Relaxed point defects in Sr3Se2As2MgZn (R3m)

Each is one defect in a periodic cell, named by the atoms that it adds and removes. Nearby atoms may have rearranged, and its site needn't be the most stable one. Unless it was free, the lattice is the bulk crystal's, which may come from another functional.

One Se vacancy (As14Mg7Se13Sr21Zn7, charge +2), loosely relaxed in r2SCAN+rVV10:
62
Lattice="-10.8525 3.7594 0 -2.1705 11.2783 0 0 -5.0126 -14.5771" pbc="T T T"
Sr -10.852 6.267 -14.57
Se -4.309 -0.056 -12.751
Se -8.749 0.004 -12.75
Se -10.881 3.7 -12.764
Se -2.203 3.818 -12.758
Se -8.613 7.524 -12.761
Se -6.474 3.822 -12.748
Sr -2.158 1.247 -10.924
Sr -6.51 1.254 -10.931
Sr -8.682 5.03 -10.92
Sr -10.867 8.771 -10.922
Sr -10.727 1.331 -10.781
Sr -4.336 4.872 -10.78
Sr -6.639 8.847 -10.78
As -2.171 -1.264 -9.044
As -8.642 2.536 -8.992
As -4.336 2.463 -8.994
As -10.858 6.271 -9.024
As -6.499 6.275 -9.041
As -2.183 6.282 -9.04
As -8.724 10.051 -8.991
Zn -4.35 -0.022 -8.191
Zn -6.491 3.75 -8.19
Zn -2.16 3.739 -8.208
Zn -10.844 3.779 -8.209
Zn -8.71 7.506 -8.207
Zn -4.343 7.517 -8.229
Zn -10.864 11.289 -8.19
Mg -2.164 -1.258 -6.41
Mg -8.678 2.515 -6.378
Mg -4.338 2.497 -6.38
Mg -10.858 6.269 -6.402
Mg -6.506 6.275 -6.409
Mg -2.185 6.269 -6.407
Mg -8.69 10.024 -6.378
As -4.335 -0.019 -5.603
As -10.854 3.763 -5.614
As -6.503 3.765 -5.602
As -2.178 3.76 -5.613
As -8.682 7.512 -5.612
As -4.343 7.519 -5.613
As -10.865 11.278 -5.606
Sr -6.492 1.243 -3.682
Sr -2.165 1.251 -3.674
Sr -8.672 5.027 -3.665
Sr -4.35 5.024 -3.664
Sr -10.871 8.758 -3.688
Sr -6.502 8.751 -3.665
Sr -2.18 8.79 -3.685
Se -8.63 2.48 -1.871
Se -2.172 6.32 -1.864
Se -8.729 9.99 -1.868
Se -4.304 2.49 -1.793
Se -10.886 6.243 -1.788
Se -6.511 6.263 -1.823
Se -4.341 10.067 -1.785
Sr -10.702 3.675 -0.13
Sr -2.172 3.927 -0.126
Sr -6.656 11.196 -0.131
Sr -6.497 3.767 -0.002
Sr -8.68 7.503 -0.002
Sr -4.351 7.526 -0.001

One Se vacancy (As14Mg7Se13Sr21Zn7, charge +1, atomic moments summing to 0.2 μB), loosely relaxed in r2SCAN+rVV10:
62
Lattice="-10.8525 3.7594 0 -2.1705 11.2783 0 0 -5.0126 -14.5771" pbc="T T T"
Se -8.71 0.006 -12.756
Se -4.33 -0.023 -12.756
Se -10.864 3.733 -12.758
Se -6.494 3.785 -12.756
Se -2.184 3.786 -12.757
Se -8.651 7.523 -12.757
Sr -2.168 1.249 -10.926
Sr -10.809 1.28 -10.871
Sr -6.511 1.256 -10.924
Sr -8.678 5.02 -10.923
Sr -4.341 4.972 -10.874
Sr -10.86 8.777 -10.923
Sr -6.555 8.8 -10.872
As -2.171 -1.256 -9.031
As -8.672 2.517 -9.012
As -4.337 2.499 -9.018
As -10.857 6.27 -9.023
As -6.508 6.271 -9.027
As -2.176 6.274 -9.027
As -8.691 10.033 -9.013
Zn -4.341 -0.008 -8.215
Zn -6.5 3.749 -8.211
Zn -2.166 3.746 -8.216
Zn -10.853 3.767 -8.217
Zn -8.7 7.508 -8.215
Zn -4.342 7.514 -8.227
Zn -10.854 11.275 -8.209
Mg -2.168 -1.256 -6.406
Mg -8.682 2.512 -6.394
Mg -4.34 2.505 -6.399
Mg -10.856 6.269 -6.403
Mg -6.51 6.271 -6.403
Mg -2.177 6.268 -6.402
Mg -8.684 10.026 -6.395
As -4.338 -0.007 -5.608
As -10.855 3.761 -5.607
As -6.508 3.76 -5.605
As -2.174 3.757 -5.607
As -8.684 7.517 -5.607
As -4.342 7.518 -5.606
As -10.858 11.279 -5.605
Sr -6.507 1.25 -3.656
Sr -10.856 8.771 -3.658
Sr -6.508 8.762 -3.651
Sr -2.174 8.773 -3.658
Sr -2.17 1.253 -3.645
Sr -8.675 5.019 -3.65
Sr -4.344 5.019 -3.649
Se -8.674 2.498 -1.835
Se -4.332 2.502 -1.814
Se -10.86 6.262 -1.812
Se -6.51 6.265 -1.823
Se -2.168 6.274 -1.827
Se -8.688 10.019 -1.833
Se -4.34 10.036 -1.812
Sr -10.809 3.736 -0.05
Sr -6.507 3.762 -0.007
Sr -2.172 3.802 -0.046
Sr -8.68 7.515 -0.006
Sr -4.345 7.523 -0.005
Sr -10.85 11.278 0.001
Sr -6.551 11.257 -0.048
